Relaxed surfaces of Mn2GaB2 (Cmmm)

Miller indices refer to the conventional cell with roughly a = 2.9 Å, b = 11.2 Å, c = 2.8 Å. A slab's termination, or an adsorbate's site, needn't be the most stable one. Unless it was free, the lattice is the bulk crystal's, which may come from another functional.

A (010) slab (16 B, 8 Ga and 16 Mn atoms, net moment 0.3 μB), relaxed in RPBE:
40
Lattice="5.8466 0 0 2.9233 5.7303 0 0 0 25.648" pbc="T T F"
Ga 4.385 1.385 7.246
Ga 4.385 4.345 7.246
Mn 0 0 8.853
Mn 2.923 0 8.853
Mn 2.938 2.865 8.898
Mn 5.832 2.865 8.898
B 1.462 1.434 9.45
B 7.308 4.296 9.45
B 4.385 1.437 9.558
B 4.385 4.293 9.558
B 2.908 1.433 10.479
B 5.862 1.433 10.479
B 2.908 4.297 10.479
B 5.862 4.297 10.479
Mn 1.462 0.001 11.167
Mn 1.462 2.865 11.172
Mn 4.385 2.865 11.216
Mn 7.308 5.729 11.167
Ga 2.915 1.424 12.824
Ga 5.855 1.424 12.824
Ga 2.915 4.306 12.824
Ga 5.855 4.306 12.824
Mn 4.385 2.865 14.432
Mn 1.462 0.001 14.481
Mn 1.462 2.865 14.476
Mn 7.308 5.729 14.481
B 2.908 1.433 15.169
B 5.862 1.433 15.169
B 2.908 4.297 15.169
B 5.862 4.297 15.169
B 4.385 1.437 16.09
B 4.385 4.293 16.09
B 1.462 1.434 16.198
B 7.308 4.296 16.198
Mn 2.938 2.865 16.75
Mn 5.832 2.865 16.75
Mn 0 0 16.795
Mn 2.923 0 16.795
Ga 4.385 1.385 18.402
Ga 4.385 4.345 18.402

A (010) slab with H added as an adsorbate (32 B, 16 Ga, 1 H and 32 Mn atoms, net moment 0.4 μB), relaxed in RPBE with the first 44 atoms held:
81
Lattice="2.9233 5.7303 0 -8.7699 5.7303 0 0 0 25.648" pbc="T T F"
Ga -1.462 1.385 5.996
Ga -1.462 4.345 5.996
Ga -4.385 7.115 5.996
Ga -4.385 10.076 5.996
Mn 0 0 7.603
Mn -2.909 2.865 7.648
Mn -0.015 2.865 7.648
Mn -5.847 5.73 7.603
Mn -2.923 5.73 7.603
Mn 0 5.73 7.603
Mn -5.832 8.595 7.648
Mn -2.938 8.595 7.648
B -4.385 4.296 8.2
B 1.462 4.296 8.2
B -7.308 7.165 8.2
B -1.462 7.165 8.2
B -1.462 1.437 8.308
B -1.462 4.293 8.308
B -4.385 7.167 8.308
B -4.385 10.024 8.308
B 0.016 1.433 9.229
B -5.831 4.297 9.229
B -2.939 4.297 9.229
B 0.016 4.297 9.229
B -5.862 7.164 9.229
B -2.908 7.164 9.229
B -0.016 7.164 9.229
B -5.862 10.027 9.229
Mn -4.385 2.865 9.922
Mn 1.462 2.865 9.922
Mn -7.308 5.732 9.917
Mn -4.385 5.729 9.917
Mn -1.462 5.732 9.917
Mn 1.462 5.729 9.917
Mn -1.462 2.865 9.966
Mn -4.385 8.595 9.966
Ga 0.008 1.424 11.574
Ga -5.838 4.306 11.574
Ga -2.932 4.306 11.574
Ga 0.008 4.306 11.574
Ga -5.855 7.154 11.574
Ga -2.915 7.154 11.574
Ga -0.008 7.154 11.574
Ga -5.855 10.037 11.574
Mn -4.385 2.865 13.235
Mn -1.473 2.862 13.207
Mn 1.462 2.865 13.239
Mn -7.311 5.733 13.242
Mn -4.388 5.737 13.219
Mn -1.459 5.724 13.219
Mn 1.464 5.728 13.242
Mn -4.373 8.598 13.207
B 0.013 1.43 13.938
B -5.838 4.302 13.924
B -2.934 4.293 13.916
B 0.016 4.292 13.931
B -5.862 7.168 13.931
B -2.912 7.167 13.916
B -0.009 7.159 13.924
B -5.86 10.03 13.938
B -1.47 4.286 14.846
B -4.377 7.174 14.846
B -1.47 1.433 14.858
B -4.385 4.339 14.894
B -1.461 7.122 14.894
B -4.377 10.028 14.858
B 1.462 4.291 14.961
B -7.309 7.17 14.961
Mn -0.02 2.863 15.52
Mn -5.843 5.74 15.545
Mn -2.923 5.73 15.522
Mn -0.003 5.72 15.545
Mn -5.826 8.598 15.52
Mn 0 0 15.564
Mn -2.957 2.863 15.555
Mn -2.89 8.598 15.555
H -4.385 2.865 16.567
Ga -1.477 1.37 17.166
Ga -1.481 4.378 17.155
Ga -4.366 7.083 17.155
Ga -4.369 10.09 17.166

A (010) slab with H added as an adsorbate (32 B, 16 Ga, 1 H and 32 Mn atoms, net moment 1.4 μB), relaxed in RPBE with the first 44 atoms held:
81
Lattice="2.9233 5.7303 0 -8.7699 5.7303 0 0 0 25.648" pbc="T T F"
Ga -1.462 1.385 5.996
Ga -1.462 4.345 5.996
Ga -4.385 7.115 5.996
Ga -4.385 10.076 5.996
Mn 0 0 7.603
Mn -2.909 2.865 7.648
Mn -0.015 2.865 7.648
Mn -5.847 5.73 7.603
Mn -2.923 5.73 7.603
Mn 0 5.73 7.603
Mn -5.832 8.595 7.648
Mn -2.938 8.595 7.648
B -4.385 4.296 8.2
B 1.462 4.296 8.2
B -7.308 7.165 8.2
B -1.462 7.165 8.2
B -1.462 1.437 8.308
B -1.462 4.293 8.308
B -4.385 7.167 8.308
B -4.385 10.024 8.308
B 0.016 1.433 9.229
B -5.831 4.297 9.229
B -2.939 4.297 9.229
B 0.016 4.297 9.229
B -5.862 7.164 9.229
B -2.908 7.164 9.229
B -0.016 7.164 9.229
B -5.862 10.027 9.229
Mn -4.385 2.865 9.922
Mn 1.462 2.865 9.922
Mn -7.308 5.732 9.917
Mn -4.385 5.729 9.917
Mn -1.462 5.732 9.917
Mn 1.462 5.729 9.917
Mn -1.462 2.865 9.966
Mn -4.385 8.595 9.966
Ga 0.008 1.424 11.574
Ga -5.838 4.306 11.574
Ga -2.932 4.306 11.574
Ga 0.008 4.306 11.574
Ga -5.855 7.154 11.574
Ga -2.915 7.154 11.574
Ga -0.008 7.154 11.574
Ga -5.855 10.037 11.574
Mn -1.462 2.864 13.185
Mn 1.463 2.867 13.233
Mn -7.311 5.735 13.232
Mn -4.383 5.732 13.223
Mn -1.46 5.727 13.223
Mn 1.459 5.728 13.232
Mn -4.374 8.598 13.193
Mn -1.476 8.594 13.23
B 0.014 1.437 13.924
B -5.835 4.309 13.908
B -2.938 4.293 13.911
B 0.017 4.295 13.925
B -5.862 7.17 13.922
B -2.908 7.15 13.91
B -0.015 7.161 13.919
B -5.861 10.028 13.929
B -1.465 1.437 14.846
B -1.465 4.289 14.839
B -4.379 7.17 14.84
B -4.38 10.025 14.848
B -4.385 4.305 14.929
B -1.461 7.15 14.934
B 1.463 4.293 14.957
B -7.308 7.174 14.953
Mn -2.929 2.866 15.511
Mn -0.02 2.866 15.51
Mn -5.85 5.73 15.527
Mn -2.931 5.724 15.517
Mn -0.002 5.728 15.546
Mn -5.82 8.594 15.52
Mn -2.917 8.597 15.472
Mn 0.003 0.007 15.552
H -2.693 8.608 17.06
Ga -1.482 1.394 17.161
Ga -1.478 4.369 17.15
Ga -4.374 7.109 17.166
Ga -4.388 10.046 17.182

A (010) slab with H added as an adsorbate (32 B, 16 Ga, 1 H and 32 Mn atoms, net moment 1.2 μB), relaxed in RPBE with the first 44 atoms held:
81
Lattice="2.9233 5.7303 0 -8.7699 5.7303 0 0 0 25.648" pbc="T T F"
Ga -1.462 1.385 5.996
Ga -1.462 4.345 5.996
Ga -4.385 7.115 5.996
Ga -4.385 10.076 5.996
Mn 0 0 7.603
Mn -2.909 2.865 7.648
Mn -0.015 2.865 7.648
Mn -5.847 5.73 7.603
Mn -2.923 5.73 7.603
Mn 0 5.73 7.603
Mn -5.832 8.595 7.648
Mn -2.938 8.595 7.648
B -4.385 4.296 8.2
B 1.462 4.296 8.2
B -7.308 7.165 8.2
B -1.462 7.165 8.2
B -1.462 1.437 8.308
B -1.462 4.293 8.308
B -4.385 7.167 8.308
B -4.385 10.024 8.308
B 0.016 1.433 9.229
B -5.831 4.297 9.229
B -2.939 4.297 9.229
B 0.016 4.297 9.229
B -5.862 7.164 9.229
B -2.908 7.164 9.229
B -0.016 7.164 9.229
B -5.862 10.027 9.229
Mn -4.385 2.865 9.922
Mn 1.462 2.865 9.922
Mn -7.308 5.732 9.917
Mn -4.385 5.729 9.917
Mn -1.462 5.732 9.917
Mn 1.462 5.729 9.917
Mn -1.462 2.865 9.966
Mn -4.385 8.595 9.966
Ga 0.008 1.424 11.574
Ga -5.838 4.306 11.574
Ga -2.932 4.306 11.574
Ga 0.008 4.306 11.574
Ga -5.855 7.154 11.574
Ga -2.915 7.154 11.574
Ga -0.008 7.154 11.574
Ga -5.855 10.037 11.574
Mn -1.459 2.864 13.178
Mn -7.305 5.735 13.22
Mn -4.387 5.729 13.223
Mn -1.464 5.731 13.219
Mn 1.462 5.729 13.223
Mn -7.302 8.597 13.23
Mn -4.388 8.593 13.18
Mn -1.466 8.592 13.219
B 0.018 1.435 13.916
B -5.832 4.291 13.906
B -2.941 4.294 13.907
B 0.019 4.3 13.918
B -5.854 7.168 13.922
B -2.915 7.161 13.919
B -0.017 7.159 13.914
B -5.863 10.03 13.917
B -1.463 1.436 14.836
B -1.462 4.295 14.829
B -4.384 10.028 14.824
B -4.39 4.293 14.935
B -7.303 7.172 14.946
B -4.383 7.162 14.869
B -1.466 7.159 14.943
B 1.467 4.298 14.952
Mn 0.004 0.009 15.529
Mn -2.914 2.861 15.489
Mn -0.019 2.87 15.502
Mn -5.849 5.728 15.508
Mn -2.927 5.721 15.516
Mn -0.001 5.733 15.534
Mn -5.814 8.601 15.504
Mn -2.942 8.591 15.496
Ga -1.497 4.371 17.139
Ga -4.344 10.098 17.126
Ga -1.461 1.378 17.153
Ga -4.426 7.028 17.216
H -4.347 7.06 18.785

A (010) slab with N added as an adsorbate (32 B, 16 Ga, 32 Mn and 1 N atoms, net moment 3.7 μB), relaxed in RPBE with the first 44 atoms held:
81
Lattice="2.9233 5.7303 0 -8.7699 5.7303 0 0 0 25.648" pbc="T T F"
Ga -1.462 1.385 5.996
Ga -1.462 4.345 5.996
Ga -4.385 7.115 5.996
Ga -4.385 10.076 5.996
Mn 0 0 7.603
Mn -2.909 2.865 7.648
Mn -0.015 2.865 7.648
Mn -5.847 5.73 7.603
Mn -2.923 5.73 7.603
Mn 0 5.73 7.603
Mn -5.832 8.595 7.648
Mn -2.938 8.595 7.648
B -4.385 4.296 8.2
B 1.462 4.296 8.2
B -7.308 7.165 8.2
B -1.462 7.165 8.2
B -1.462 1.437 8.308
B -1.462 4.293 8.308
B -4.385 7.167 8.308
B -4.385 10.024 8.308
B 0.016 1.433 9.229
B -5.831 4.297 9.229
B -2.939 4.297 9.229
B 0.016 4.297 9.229
B -5.862 7.164 9.229
B -2.908 7.164 9.229
B -0.016 7.164 9.229
B -5.862 10.027 9.229
Mn -4.385 2.865 9.922
Mn 1.462 2.865 9.922
Mn -7.308 5.732 9.917
Mn -4.385 5.729 9.917
Mn -1.462 5.732 9.917
Mn 1.462 5.729 9.917
Mn -1.462 2.865 9.966
Mn -4.385 8.595 9.966
Ga 0.008 1.424 11.574
Ga -5.838 4.306 11.574
Ga -2.932 4.306 11.574
Ga 0.008 4.306 11.574
Ga -5.855 7.154 11.574
Ga -2.915 7.154 11.574
Ga -0.008 7.154 11.574
Ga -5.855 10.037 11.574
Mn -1.461 2.865 13.184
Mn -7.306 5.743 13.224
Mn -4.387 5.718 13.224
Mn -1.463 5.73 13.229
Mn 1.463 5.731 13.229
Mn -4.384 8.595 13.245
Mn -7.283 8.607 13.265
Mn -1.485 8.584 13.264
B 0.019 1.447 13.913
B -5.834 4.296 13.924
B -2.942 4.283 13.913
B 0.021 4.307 13.928
B -2.907 7.147 13.939
B -5.859 7.165 13.924
B -0.021 7.154 13.928
B -5.863 10.044 13.939
B -1.462 1.439 14.836
B -1.461 4.292 14.836
B -4.383 7.109 14.839
B -4.388 10.082 14.838
B -4.392 4.271 14.944
B -7.302 7.19 14.943
B 1.467 4.309 14.965
B -1.468 7.152 14.966
Mn 0.003 0.033 15.521
Mn -2.904 2.856 15.509
Mn -0.018 2.875 15.509
Mn -5.847 5.73 15.5
Mn -2.926 5.697 15.522
Mn 0 5.731 15.552
Mn -5.788 8.599 15.618
Mn -2.976 8.591 15.616
N -4.379 8.595 17.133
Ga -1.448 1.364 17.151
Ga -1.475 4.366 17.151
Ga -7.31 4.779 17.284
Ga -4.383 6.681 17.285

A (010) slab (32 B, 16 Ga and 32 Mn atoms), relaxed in RPBE with the first 44 atoms held:
80
Lattice="2.9233 5.7303 0 -8.7699 5.7303 0 0 0 25.648" pbc="T T F"
Ga -1.462 1.385 5.996
Ga -1.462 4.345 5.996
Ga -4.385 7.115 5.996
Ga -4.385 10.076 5.996
Mn 0 0 7.603
Mn -2.909 2.865 7.648
Mn -0.015 2.865 7.648
Mn -5.847 5.73 7.603
Mn -2.923 5.73 7.603
Mn 0 5.73 7.603
Mn -5.832 8.595 7.648
Mn -2.938 8.595 7.648
B -4.385 4.296 8.2
B 1.462 4.296 8.2
B -7.308 7.165 8.2
B -1.462 7.165 8.2
B -1.462 1.437 8.308
B -1.462 4.293 8.308
B -4.385 7.167 8.308
B -4.385 10.024 8.308
B 0.016 1.433 9.229
B -5.831 4.297 9.229
B -2.939 4.297 9.229
B 0.016 4.297 9.229
B -5.862 7.164 9.229
B -2.908 7.164 9.229
B -0.016 7.164 9.229
B -5.862 10.027 9.229
Mn -4.385 2.865 9.922
Mn 1.462 2.865 9.922
Mn -7.308 5.732 9.917
Mn -4.385 5.729 9.917
Mn -1.462 5.732 9.917
Mn 1.462 5.729 9.917
Mn -1.462 2.865 9.966
Mn -4.385 8.595 9.966
Ga 0.008 1.424 11.574
Ga -5.838 4.306 11.574
Ga -2.932 4.306 11.574
Ga 0.008 4.306 11.574
Ga -5.855 7.154 11.574
Ga -2.915 7.154 11.574
Ga -0.008 7.154 11.574
Ga -5.855 10.037 11.574
Mn -4.385 2.866 13.224
Mn -1.462 2.865 13.182
Mn 1.462 2.865 13.224
Mn -7.307 5.731 13.227
Mn -4.386 5.729 13.227
Mn -1.462 5.732 13.226
Mn 1.462 5.729 13.226
Mn -4.385 8.595 13.183
B 0.016 1.431 13.918
B -5.83 4.299 13.918
B -2.94 4.299 13.918
B 0.016 4.298 13.917
B -5.863 7.162 13.918
B -2.907 7.162 13.916
B -0.016 7.162 13.917
B -5.863 10.029 13.916
B -1.462 1.435 14.836
B -1.462 4.295 14.836
B -4.385 7.165 14.837
B -4.385 10.026 14.837
B -4.385 4.297 14.947
B 1.462 4.296 14.946
B -7.308 7.164 14.947
B -1.462 7.164 14.946
Mn -2.907 2.866 15.495
Mn -0.016 2.865 15.495
Mn -5.847 5.73 15.544
Mn -2.923 5.731 15.54
Mn 0 5.73 15.538
Mn 2.923 5.729 15.54
Mn -5.832 8.595 15.498
Mn -2.937 8.596 15.498
Ga -1.463 1.38 17.149
Ga -1.461 4.35 17.149
Ga -4.387 10.076 17.15
Ga -4.383 7.115 17.15

A (041) slab (12 B, 6 Ga and 12 Mn atoms, net moment 0.2 μB), relaxed in r2SCAN:
30
Lattice="2.9831 0 0 1.4915 8.1931 0 0 0 25.1181" pbc="T T F"
B 2.983 1.695 7.195
Mn 2.983 3.948 7.296
Ga 1.492 6.109 7.309
B 1.492 2.343 7.437
Mn 1.492 0.141 7.578
B 1.492 7.625 9.148
Mn 2.983 1.676 9.407
Ga 1.492 3.86 9.477
Mn 2.983 6.033 9.646
B 1.492 0.044 9.821
B 1.492 5.385 11.208
Mn 1.492 7.599 11.38
Ga 1.492 1.563 11.568
Mn 2.983 3.759 11.67
B 2.983 5.977 11.88
B 1.492 3.111 13.238
Mn 1.492 5.329 13.448
Ga 2.983 7.525 13.55
Mn 2.983 1.489 13.738
B 2.983 3.703 13.91
B 1.492 0.851 15.297
Mn 1.492 3.055 15.472
Ga 2.983 5.228 15.641
Mn 1.492 7.412 15.711
B 2.983 1.463 15.97
Mn 1.492 0.754 17.541
B 2.983 6.745 17.681
Ga 2.983 2.979 17.809
Mn 1.492 5.14 17.822
B 1.492 7.393 17.923

A (010) slab (8 B, 4 Ga and 8 Mn atoms), relaxed in r2SCAN with the first 6 atoms held:
20
Lattice="2.9831 0 0 0 6.1083 0 0 0 23.6484" pbc="T T F"
B 0 1.527 10.313
B 0 4.581 10.313
Mn 1.492 0 11.048
Mn 1.492 3.054 11.048
Ga 0 1.527 12.6
Ga 0 4.581 12.6
Ga 1.492 1.527 7.028
Ga 1.492 4.581 7.028
Mn 0 0 8.683
Mn 0 3.054 8.683
B 1.492 1.527 9.426
B 1.492 4.581 9.426
Mn 1.492 0 14.169
Mn 1.492 3.054 14.169
B 0 1.527 14.886
B 0 4.581 14.886
B 1.492 1.527 15.814
B 1.492 4.581 15.814
Mn 0 0 16.503
Mn 0 3.054 16.503
